Relaxed structures: MoSe2 on GaSe

In the stack, the two sheets are strained by up to about 3% to share a cell.

The stack (Ga6Mo4Se14), relaxed in r2SCAN+rVV10:
24
Lattice="6.5565 0 0 -3.2783 5.6781 0 0 0 25.6048" pbc="T T F"
Se -1.093 1.893 7.009
Se 2.184 3.786 7.01
Se -1.094 5.678 7.011
Ga 6.555 0 8.159
Ga 3.278 1.893 8.158
Ga -0.001 3.785 8.159
Ga 6.554 0 10.598
Ga 3.278 1.894 10.592
Ga -0.001 3.784 10.597
Se 2.187 0.006 11.739
Se 5.458 1.893 11.749
Se 2.186 3.779 11.745
Se 0.318 2.064 15.276
Se 3.588 2.063 15.272
Se -1.329 4.894 15.286
Se 1.949 4.91 15.28
Mo 0.311 0.171 16.95
Mo 3.587 0.171 16.949
Mo -1.328 3.004 16.949
Mo 1.951 3.011 16.947
Se 0.312 2.063 18.618
Se 3.588 2.062 18.618
Se -1.329 4.899 18.618
Se 1.949 4.903 18.618
